Relaxed surfaces of Ca4Zn3Si (Pmm2)

Miller indices refer to the conventional cell with roughly a = 4.2 Å, b = 4.3 Å, c = 11.0 Å. A slab's termination, or an adsorbate's site, needn't be the most stable one. Unless it was free, the lattice is the bulk crystal's, which may come from another functional.

A (001) slab (4 Ca, 1 Si and 3 Zn atoms), relaxed in PBEsol with the first 4 atoms held:
8
Lattice="4.1935 0 0 0 4.317 0 0 0 23.6358" pbc="T T F"
Zn 0 0 9.84
Ca 2.097 2.159 10.806
Ca 0 0 13.101
Si 2.097 2.159 13.899
Ca 0 2.159 7.615
Zn 2.097 0 8.494
Zn 0 2.159 15.236
Ca 2.097 0 16.101

A (001) slab (4 Ca, 1 Si and 3 Zn atoms), relaxed in PBEsol with the first 4 atoms held:
8
Lattice="4.1935 0 0 0 4.317 0 0 0 23.744" pbc="T T F"
Zn 0 2.159 9.673
Ca 2.097 0 10.535
Ca 0 2.159 12.938
Zn 2.097 0 13.884
Ca 0 0 7.54
Si 2.097 2.159 8.328
Zn 0 0 15.274
Ca 2.097 2.159 16.158
